Relaxed structures: P41212 Ti5Si4(001) on Pm-3n Mo3Ga(100)

1 cell of Ti5Si4(001) on 2 of Mo3Ga(100), with [010] along [011]; the film is strained by +4.5% and +4.5% in the plane and −1.9% along its normal. The learned potential PET-MAD placed the film on the substrate, for up to three pairs of terminations. DFT then relaxed up to 6 Å on each side of the interface, with the rest of the substrate held and the rest of the film rigid, and the same atoms of each slab alone.

The interface (10 Ga, 30 Mo, 16 Si and 20 Ti atoms), relaxed in r2SCAN+rVV10:
76
Lattice="4.9352 4.9352 0 -4.9352 4.9352 0 0 0 38.4" pbc="T T F"
Ga 2.462 2.466 7.634
Ga 2.462 7.401 7.634
Mo -3.707 4.93 7.985
Mo -1.229 4.935 7.985
Mo 1.228 4.93 7.985
Mo 3.706 4.935 7.985
Mo -0.003 2.465 8.844
Mo -0.003 7.4 8.844
Mo -2.467 3.691 10.178
Mo 2.468 3.691 10.178
Mo -2.468 6.18 10.179
Mo 2.467 6.18 10.179
Ga -4.934 4.935 10.278
Ga 0.001 4.935 10.278
Mo 0 2.467 11.391
Mo -0.001 7.403 11.391
Ga -2.468 2.468 12.64
Ga 2.468 2.468 12.64
Mo -3.701 4.935 12.64
Mo -1.234 4.935 12.64
Mo 1.234 4.935 12.64
Mo 3.701 4.935 12.64
Mo 0.007 2.471 13.897
Mo -0.009 7.405 13.893
Mo -2.468 3.712 15.087
Mo 2.466 3.711 15.082
Ga -4.93 4.935 15.099
Ga -0.007 4.933 15.1
Mo -2.47 6.167 15.077
Mo 2.466 6.167 15.051
Mo 0.027 2.464 16.396
Mo -0.03 7.399 16.383
Ga 2.452 7.355 17.401
Mo 1.233 4.94 17.543
Mo 3.706 4.946 17.54
Ga -2.464 7.39 17.455
Mo -3.701 4.91 17.613
Mo -1.226 4.907 17.615
Mo 0.296 2.528 18.933
Mo -0.261 7.451 18.904
Si 2.471 4.19 19.662
Ti -2.401 3.155 19.804
Si -2.448 5.809 19.764
Ti 0.002 0.091 20.404
Ti 0.019 5.018 20.461
Si 0.54 7.488 21.242
Si -0.457 2.541 21.308
Ti 2.447 2.609 21.7
Ti 2.478 5.747 21.983
Ti -2.426 4.082 22.43
Si -0.497 9.034 22.79
Si 0.468 4.087 22.957
Ti 0.088 6.53 23.515
Ti 0.031 1.565 23.569
Si -2.435 6.13 24.049
Si 2.503 7.044 24.249
Ti 2.507 4.103 24.608
Ti 0.769 9.032 25.023
Ti -0.955 4.112 25.397
Si -0.936 7.051 25.769
Si -0.946 1.184 25.98
Ti 1.51 1.572 26.433
Ti 1.478 6.556 26.544
Si 1.083 4.102 27.033
Si -2.878 4.117 27.25
Ti 4.017 4.025 27.594
Ti -0.927 5.826 28.011
Ti -0.87 2.622 28.413
Si 1.932 2.57 28.727
Si 1.094 7.523 28.887
Ti 1.588 5.042 29.446
Ti -3.299 5.124 29.553
Si 4.081 5.381 30.026
Ti -1.041 7.645 30.23
Si -0.819 4.708 30.351
Ti 0.539 2.574 30.812

The slab of Pm-3n Mo3Ga(100) alone (10 Ga and 30 Mo atoms), relaxed in r2SCAN+rVV10:
40
Lattice="4.9352 4.9352 0 -4.9352 4.9352 0 0 0 25.6" pbc="T T F"
Ga 2.462 2.466 7.292
Ga 2.462 7.401 7.292
Mo -3.707 4.93 7.642
Mo -1.229 4.935 7.642
Mo 1.228 4.93 7.642
Mo 3.706 4.935 7.642
Mo -0.003 2.465 8.502
Mo -0.003 7.4 8.502
Mo -2.467 3.691 9.835
Mo 2.468 3.691 9.835
Mo -2.468 6.18 9.837
Mo 2.467 6.18 9.837
Ga -4.934 4.935 9.935
Ga 0.001 4.935 9.935
Mo 0 2.467 11.049
Mo -0.001 7.403 11.049
Ga -2.468 2.468 12.298
Ga 2.468 2.468 12.298
Mo -3.701 4.935 12.298
Mo -1.234 4.935 12.298
Mo 1.234 4.935 12.298
Mo 3.701 4.935 12.298
Mo 0 2.462 13.529
Mo 0 7.41 13.524
Ga 0 0.002 14.739
Ga 0 4.934 14.703
Mo -2.471 3.697 14.767
Mo 2.471 3.697 14.767
Mo -2.47 6.175 14.762
Mo 2.471 6.174 14.762
Mo 0 2.498 16.072
Mo 0 7.372 16.059
Mo -3.667 4.929 17.134
Mo -1.187 4.941 17.103
Mo 1.186 4.942 17.103
Mo 3.667 4.928 17.133
Ga -2.463 2.467 17.359
Ga 2.463 2.467 17.359
Mo 0 7.952 18.343
Mo 0 1.855 18.357

The strained slab of P41212 Ti5Si4(001) alone (16 Si and 20 Ti atoms), relaxed in r2SCAN+rVV10:
36
Lattice="4.9352 4.9352 0 -4.9352 4.9352 0 0 0 25.6" pbc="T T F"
Si 2.503 4.906 7.16
Ti -2.41 2.649 7.353
Si -2.423 5.228 7.673
Ti -0.023 0.176 8.012
Ti 0.103 5.068 8.076
Si 0.403 7.532 8.689
Si -0.322 2.594 8.787
Ti 2.459 2.598 9.093
Ti 2.485 5.86 9.584
Ti -2.388 3.962 10.076
Si -0.515 9.037 10.327
Si 0.489 4.085 10.504
Ti 0.081 6.538 11.049
Ti 0.042 1.563 11.115
Si -2.43 6.132 11.563
Si 2.504 7.029 11.839
Ti 2.507 4.096 12.158
Ti 0.77 9.025 12.569
Ti -0.954 4.106 12.943
Si -0.935 7.045 13.315
Si -0.945 1.178 13.526
Ti 1.511 1.566 13.979
Ti 1.479 6.549 14.09
Si 1.084 4.096 14.579
Si -2.878 4.11 14.796
Ti 4.018 4.019 15.14
Ti -0.926 5.819 15.557
Ti -0.869 2.616 15.959
Si 1.933 2.564 16.273
Si 1.095 7.517 16.433
Ti 1.589 5.036 16.992
Ti -3.298 5.118 17.099
Si 4.082 5.375 17.572
Ti -1.041 7.638 17.776
Si -0.818 4.701 17.897
Ti 0.54 2.568 18.358

The interface (10 Ga, 30 Mo, 16 Si and 20 Ti atoms), relaxed in r2SCAN+rVV10:
76
Lattice="4.9352 4.9352 0 -4.9352 4.9352 0 0 0 35.84" pbc="T T F"
Ga 2.462 2.466 6.549
Ga 2.462 7.401 6.549
Mo -3.707 4.93 6.9
Mo -1.229 4.935 6.9
Mo 1.228 4.93 6.9
Mo 3.706 4.935 6.9
Mo -0.003 2.465 7.76
Mo -0.003 7.4 7.76
Mo -2.467 3.691 9.093
Mo 2.468 3.691 9.093
Mo -2.468 6.18 9.095
Mo 2.467 6.18 9.095
Ga -4.934 4.935 9.193
Ga 0.001 4.935 9.193
Mo 0 2.467 10.306
Mo -0.001 7.403 10.306
Ga -2.468 2.468 11.556
Ga 2.468 2.468 11.556
Mo -3.701 4.935 11.556
Mo -1.234 4.935 11.556
Mo 1.234 4.935 11.556
Mo 3.701 4.935 11.556
Mo 0.001 2.465 12.791
Mo -0.001 7.398 12.807
Mo -2.46 3.704 13.992
Mo 2.478 3.708 13.99
Ga -4.929 4.931 14.025
Ga 0.007 4.939 14.03
Mo -2.463 6.159 13.996
Mo 2.473 6.166 13.999
Mo 0.007 2.469 15.245
Mo 0.023 7.413 15.29
Ga -2.428 7.361 16.36
Ga 2.484 7.375 16.392
Mo -3.707 4.879 16.516
Mo -1.217 4.899 16.51
Mo 1.229 4.909 16.518
Mo 3.704 4.886 16.5
Mo 0.021 2.384 17.703
Mo 0.117 7.438 17.868
Si -2.551 6.044 18.593
Ti 2.37 3.602 18.675
Si 2.405 6.064 18.673
Ti -2.281 3.658 18.754
Ti -0.071 0.078 19.365
Ti -0.03 5.179 19.413
Si 0.215 2.751 20.138
Si -0.742 7.645 20.265
Ti 1.925 7.484 20.918
Ti 2.182 4.526 21.06
Ti -2.773 6.185 21.396
Si -0.761 1.155 21.747
Si 0.032 6.07 21.98
Ti -0.325 3.62 22.453
Ti -0.318 8.6 22.598
Si -2.81 4.132 23.096
Si 2.123 3.154 23.259
Ti 2.158 6.108 23.637
Ti 0.4 1.179 24.024
Ti -1.319 6.099 24.402
Si -1.304 3.161 24.749
Si 3.622 4.081 24.99
Ti 1.109 3.674 25.527
Ti 1.147 8.641 25.467
Si 0.695 6.122 26.076
Si -3.231 6.106 26.239
Ti 3.628 6.229 26.542
Ti -1.3 4.386 26.972
Ti -1.28 7.596 27.479
Si 1.552 7.628 27.788
Si 0.793 2.69 27.866
Ti -3.714 5.102 28.538
Ti 1.129 5.143 28.468
Si 3.636 4.945 28.89
Ti -1.312 2.602 29.201
Si -1.281 5.319 29.339

The strained slab of P41212 Ti5Si4(001) alone (16 Si and 20 Ti atoms), relaxed in r2SCAN+rVV10:
36
Lattice="4.9352 4.9352 0 -4.9352 4.9352 0 0 0 25.6" pbc="T T F"
Ti 0.765 7.641 7.219
Si 2.08 5.479 7.648
Ti 2.302 2.594 7.832
Si -2.812 4.845 7.971
Ti 4.527 5.08 8.48
Ti -0.329 5.136 8.59
Si 0.17 2.656 9.166
Si -0.646 7.619 9.306
Ti 2.092 7.614 9.606
Ti 2.166 4.354 10.032
Ti -2.711 6.178 10.472
Si -0.825 1.151 10.79
Si 0.176 6.101 11.014
Ti -0.241 3.641 11.502
Ti -0.284 8.621 11.611
Si -2.756 4.082 12.062
Si 2.181 3.141 12.289
Ti 2.209 6.092 12.655
Ti 0.45 1.163 13.041
Ti -1.269 6.083 13.42
Si -1.253 3.145 13.766
Si 3.673 4.065 14.007
Ti 1.16 3.658 14.545
Ti 1.197 8.625 14.484
Si 0.746 6.106 15.093
Si -3.18 6.09 15.256
Ti -1.256 1.278 15.559
Ti -1.249 4.37 15.989
Ti -1.23 7.58 16.496
Si 1.603 7.612 16.805
Si 0.844 2.674 16.884
Ti 1.18 5.127 17.485
Ti -3.663 5.086 17.555
Si 3.687 4.929 17.908
Ti -1.261 2.586 18.219
Si -1.231 5.303 18.356

The interface (10 Ga, 30 Mo, 16 Si and 20 Ti atoms), relaxed in r2SCAN+rVV10:
76
Lattice="4.9352 4.9352 0 -4.9352 4.9352 0 0 0 38.4" pbc="T T F"
Ga 2.462 2.466 7.673
Ga 2.462 7.401 7.673
Mo -3.707 4.93 8.023
Mo -1.229 4.935 8.023
Mo 1.228 4.93 8.023
Mo 3.706 4.935 8.023
Mo -0.003 2.465 8.883
Mo -0.003 7.4 8.883
Mo -2.467 3.691 10.216
Mo 2.468 3.691 10.216
Mo -2.468 6.18 10.218
Mo 2.467 6.18 10.218
Ga -4.934 4.935 10.316
Ga 0.001 4.935 10.316
Mo 0 2.467 11.43
Mo -0.001 7.403 11.43
Ga -2.468 2.468 12.679
Ga 2.468 2.468 12.679
Mo -3.701 4.935 12.679
Mo -1.234 4.935 12.679
Mo 1.234 4.935 12.679
Mo 3.701 4.935 12.679
Mo 0.007 2.481 13.918
Mo 0.008 7.393 13.934
Mo 2.453 3.703 15.091
Ga 4.921 4.942 15.09
Mo -2.474 6.16 15.132
Mo 2.44 6.175 15.145
Mo -2.473 3.688 15.17
Ga -0.042 4.948 15.16
Mo -0.048 2.485 16.378
Mo 0.026 7.424 16.422
Ga 2.445 2.488 17.522
Mo -3.605 4.942 17.482
Mo 1.228 4.93 17.497
Mo 3.674 4.938 17.478
Ga 2.4 7.399 17.782
Mo -1.172 5.001 17.942
Mo -0.155 2.36 18.844
Mo -0.088 7.399 18.963
Si -4.752 4.974 19.622
Ti 2.397 5.391 19.927
Ti -2.697 6.876 20.077
Ti -2.452 3.677 20.402
Si 0.335 3.743 20.82
Si -0.78 8.595 21.278
Ti -0.258 6.128 21.461
Ti -0.283 1.323 21.724
Si 2.195 6.721 22.224
Si -2.726 5.647 22.326
Ti 2.122 3.682 22.781
Ti -1.001 3.728 23.104
Ti 0.733 8.655 23.552
Si 0.697 5.705 23.866
Si 0.707 1.709 24.11
Ti -1.723 6.211 24.633
Ti 3.165 6.266 24.581
Si 3.598 3.746 25.149
Si -2.297 3.741 25.353
Ti 0.681 3.78 25.725
Ti 0.686 6.965 26.108
Ti -4.274 5.218 26.506
Si 2.685 5.253 26.867
Si -1.351 5.248 27.039
Ti -1.779 2.724 27.649
Ti -1.738 7.717 27.571
Si 0.683 2.325 28.163
Si 0.672 8.25 28.351
Ti 0.756 5.249 28.599
Ti 3.936 5.263 29.14
Ti -2.74 5.315 29.347
Si 2.128 3.267 29.921
Si 2.121 7.22 30.02
Ti -0.392 2.843 30.454
Ti -0.426 7.656 30.535
Si -0.635 5.248 30.808

The strained slab of P41212 Ti5Si4(001) alone (16 Si and 20 Ti atoms), relaxed in r2SCAN+rVV10:
36
Lattice="4.9352 4.9352 0 -4.9352 4.9352 0 0 0 25.6" pbc="T T F"
Si 0.038 0.291 7.118
Ti 2.367 5.062 7.797
Ti -2.809 6.967 7.85
Si 0.277 3.696 8.461
Ti -2.944 3.979 8.508
Si -0.664 8.541 8.75
Ti -0.319 6.07 9.251
Ti -0.296 1.25 9.456
Si 2.177 6.654 9.842
Si -2.722 5.835 10.114
Ti 2.244 3.727 10.419
Ti -1.061 3.747 10.757
Ti 0.721 8.669 11.205
Si 0.686 5.702 11.564
Si 0.704 1.76 11.826
Ti 3.168 6.284 12.254
Ti -1.702 6.253 12.362
Si 3.616 3.778 12.844
Si -2.279 3.774 13.047
Ti 0.7 3.812 13.42
Ti 0.705 6.998 13.803
Ti -4.255 5.25 14.201
Si 2.704 5.286 14.562
Si -1.333 5.281 14.733
Ti -1.761 2.757 15.344
Ti -1.719 7.75 15.266
Si 0.701 2.358 15.857
Si 0.691 8.283 16.045
Ti 0.774 5.281 16.293
Ti 3.954 5.295 16.835
Ti -2.722 5.347 17.041
Si 2.147 3.3 17.616
Si 2.139 7.253 17.715
Ti -0.373 2.875 18.149
Ti -0.408 7.688 18.23
Si -0.616 5.28 18.502
